Relaxed surfaces of CsPrTeCl2 (Pnma)

Miller indices refer to the conventional cell with roughly a = 9.7 Å, b = 4.4 Å, c = 16.8 Å. A slab's termination, or an adsorbate's site, needn't be the most stable one. Unless it was free, the lattice is the bulk crystal's, which may come from another functional.

A (101) slab (16 Cl, 8 Cs, 8 Pr and 8 Te atoms), relaxed in r2SCAN+rVV10:
40
Lattice="4.409 0 0 0 19.5891 0 0 0 33.266" pbc="T T F"
Cl 3.307 18.884 8.391
Cs 1.102 1.813 9.167
Cl 1.102 5.353 9.526
Cl 1.102 15.488 9.669
Pr 3.307 17.216 10.541
Cs 3.307 12.656 10.751
Te 3.307 8.897 11.021
Pr 3.307 5.73 11.328
Cl 3.307 2.965 11.598
Te 1.102 18.953 11.912
Te 3.307 15.372 13.169
Pr 1.102 9.056 13.252
Cl 1.102 11.835 13.33
Te 1.102 5.95 13.556
Cs 1.102 2.247 14.369
Pr 1.102 17.134 14.472
Cl 3.307 9.159 15.16
Cl 3.307 18.721 15.473
Cs 3.307 12.804 15.968
Cl 3.307 3.962 16.482
Cl 1.102 15.627 16.784
Cs 1.102 6.786 17.298
Cl 1.102 0.868 17.794
Cl 1.102 10.43 18.106
Pr 3.307 2.455 18.794
Cs 3.307 17.342 18.897
Te 3.307 13.639 19.71
Cl 3.307 7.754 19.936
Pr 3.307 10.533 20.015
Te 1.102 4.217 20.097
Te 3.307 0.636 21.354
Cl 1.102 16.624 21.668
Pr 1.102 13.859 21.939
Te 1.102 10.692 22.245
Cs 1.102 6.933 22.515
Pr 1.102 2.373 22.725
Cl 3.307 4.101 23.597
Cl 3.307 14.236 23.74
Cs 3.307 17.776 24.099
Cl 1.102 0.705 24.875

A (201) slab (24 Cl, 12 Cs, 12 Pr and 12 Te atoms), relaxed in r2SCAN+rVV10 with the first 36 atoms held:
60
Lattice="4.409 0 0 0 35.4426 0 0 0 34.904" pbc="T T F"
Te 3.307 9.93 13.399
Cl 1.102 16.942 13.355
Cs 3.307 13.71 13.58
Pr 1.102 33.625 13.816
Cs 3.307 29.079 14.245
Cs 1.102 22.774 14.3
Pr 3.307 18.228 14.729
Cs 1.102 2.701 14.965
Te 1.102 6.48 15.146
Cl 3.307 34.911 15.19
Pr 1.102 9.612 15.594
Cl 1.102 26.207 15.745
Cl 1.102 31.637 15.717
Cl 1.102 12.301 16.174
Te 1.102 19.648 16.433
Te 3.307 15.794 16.75
Cl 3.307 23.142 17.01
Cl 3.307 9.235 17.438
Cl 3.307 3.805 17.466
Pr 3.307 25.831 17.589
Cl 1.102 0.532 17.993
Te 3.307 28.962 18.037
Cs 3.307 32.742 18.218
Pr 1.102 17.215 18.454
Cs 1.102 6.363 18.938
Cs 3.307 12.669 18.883
Pr 3.307 1.817 19.367
Cs 1.102 21.733 19.603
Cl 3.307 18.5 19.828
Te 1.102 25.512 19.784
Pr 1.102 28.644 20.232
Cl 1.102 9.797 20.383
Cl 1.102 15.227 20.355
Cl 1.102 31.333 20.812
Te 1.102 3.238 21.071
Te 3.307 34.826 21.388
Cl 3.307 1.404 8.47
Cl 1.102 33.445 8.702
Cs 1.102 3.564 9.807
Pr 3.307 34.592 10.014
Cl 1.102 6.926 11.098
Te 1.102 0.538 11.844
Te 3.307 32.113 12.156
Cl 3.307 4.066 12.492
Pr 3.307 6.774 12.927
Cl 3.307 20.474 13.124
Cl 3.307 6.726 21.65
Cl 3.307 28.438 22.048
Pr 3.307 9.45 22.294
Te 3.307 12.522 22.666
Cs 3.307 16.11 22.909
Pr 1.102 0.782 23.136
Cs 3.307 31.839 23.472
Cs 1.102 5.402 23.999
Cl 3.307 2.206 24.404
Te 1.102 9.118 24.482
Cl 1.102 34.058 24.808
Pr 1.102 12.301 24.968
Cl 1.102 15.066 25.119
Cl 3.307 12.107 26.684

A (001) slab (8 Cl, 4 Cs, 4 Pr and 4 Te atoms), relaxed in r2SCAN+rVV10:
20
Lattice="4.409 0 0 0 9.6394 0 0 0 31.7549" pbc="T T F"
Cl 3.307 1.629 8.345
Cs 1.102 8.905 8.973
Te 1.102 5.248 9.679
Pr 3.307 3.226 10.553
Cl 1.102 1.595 11.564
Cl 3.307 8.166 11.791
Pr 1.102 6.437 12.635
Te 3.307 4.432 13.499
Cs 3.307 0.834 14.652
Cl 1.102 7.755 15.05
Cl 1.102 2.935 16.705
Cs 3.307 5.654 17.103
Te 3.307 9.251 18.256
Pr 1.102 1.618 19.12
Cl 3.307 3.346 19.963
Cl 1.102 6.415 20.191
Pr 3.307 8.046 21.201
Te 1.102 0.428 22.076
Cs 1.102 4.085 22.781
Cl 3.307 6.448 23.41

A (100) slab (16 Cl, 8 Cs, 8 Pr and 8 Te atoms), relaxed in r2SCAN+rVV10 with the first 26 atoms held:
40
Lattice="4.409 0 0 0 17.0533 0 0 0 37.4913" pbc="T T F"
Cl 1.102 8.396 13.01
Pr 1.102 16.059 13.171
Cl 3.307 5.103 13.393
Cl 1.102 13.629 14.459
Pr 3.307 7.533 14.681
Cl 3.307 16.923 14.842
Cs 1.102 3.041 15.505
Te 3.307 10.424 15.964
Te 1.102 6.629 16.707
Cs 3.307 14.012 17.167
Cl 1.102 0.13 17.829
Pr 1.102 9.521 17.99
Cl 3.307 3.424 18.212
Cl 1.102 11.951 19.279
Pr 3.307 0.994 19.501
Cl 3.307 8.657 19.662
Cs 1.102 5.485 20.325
Te 3.307 15.156 20.784
Te 1.102 1.898 21.527
Cs 3.307 11.568 21.986
Cl 1.102 8.396 22.649
Pr 1.102 16.059 22.81
Cl 3.307 5.103 23.032
Cl 1.102 13.629 24.099
Pr 3.307 7.533 24.321
Cl 3.307 16.923 24.482
Cl 1.102 0.286 8.223
Cl 3.307 3.612 8.89
Pr 3.307 1.019 9.79
Cs 1.102 5.288 10.715
Te 3.307 15.132 11.15
Te 1.102 1.848 11.942
Cs 3.307 11.778 12.556
Cs 1.102 3.252 24.936
Te 3.307 10.374 25.55
Te 1.102 6.605 26.341
Cs 3.307 13.815 26.776
Pr 1.102 9.546 27.702
Cl 1.102 12.139 28.602
Cl 3.307 8.813 29.268

A (101) slab (24 Cl, 12 Cs, 12 Pr and 12 Te atoms), relaxed in r2SCAN+rVV10 with the first 24 atoms held:
60
Lattice="4.409 0 0 0 19.5891 0 0 0 41.6576" pbc="T T F"
Cs 3.307 12.851 15.86
Cl 3.307 3.904 16.582
Cl 1.102 15.685 16.684
Cs 1.102 6.738 17.406
Cl 1.102 0.848 17.869
Cl 1.102 10.416 17.997
Pr 3.307 2.423 18.899
Cs 3.307 17.35 18.853
Te 3.307 13.635 19.572
Pr 3.307 10.487 19.878
Cl 3.307 7.737 19.951
Te 1.102 4.206 20.219
Te 3.307 0.537 21.439
Cl 1.102 16.595 21.706
Pr 1.102 13.846 21.78
Te 1.102 10.697 22.086
Pr 1.102 2.321 22.758
Cs 1.102 6.982 22.805
Cl 3.307 13.916 23.66
Cl 3.307 3.895 23.789
Cs 3.307 17.594 24.251
Cl 3.307 8.647 24.973
Cl 1.102 0.839 25.076
Cs 1.102 11.481 25.798
Cl 3.307 18.969 8.329
Cs 1.102 1.891 9.142
Cl 1.102 5.39 9.58
Cl 1.102 15.552 9.59
Pr 3.307 17.277 10.459
Cs 3.307 12.669 10.711
Te 3.307 8.903 11.048
Pr 3.307 5.744 11.387
Cl 3.307 2.98 11.621
Te 1.102 19.012 11.839
Te 3.307 15.429 13.083
Pr 1.102 9.072 13.281
Cl 1.102 11.857 13.282
Te 1.102 5.966 13.62
Cs 1.102 2.25 14.407
Pr 1.102 17.192 14.385
Cl 3.307 9.201 15.172
Cl 3.307 18.777 15.414
Cl 1.102 5.556 26.244
Cl 1.102 15.132 26.486
Cs 3.307 2.493 27.25
Pr 3.307 7.14 27.272
Te 3.307 18.366 28.038
Cl 3.307 12.476 28.375
Pr 3.307 15.261 28.377
Te 1.102 8.903 28.575
Te 3.307 5.32 29.818
Cl 1.102 1.764 30.036
Pr 1.102 18.588 30.271
Te 1.102 15.43 30.61
Cs 1.102 11.664 30.946
Pr 1.102 7.055 31.199
Cl 3.307 8.78 32.068
Cl 3.307 18.942 32.077
Cs 3.307 2.853 32.515
Cl 1.102 5.363 33.328
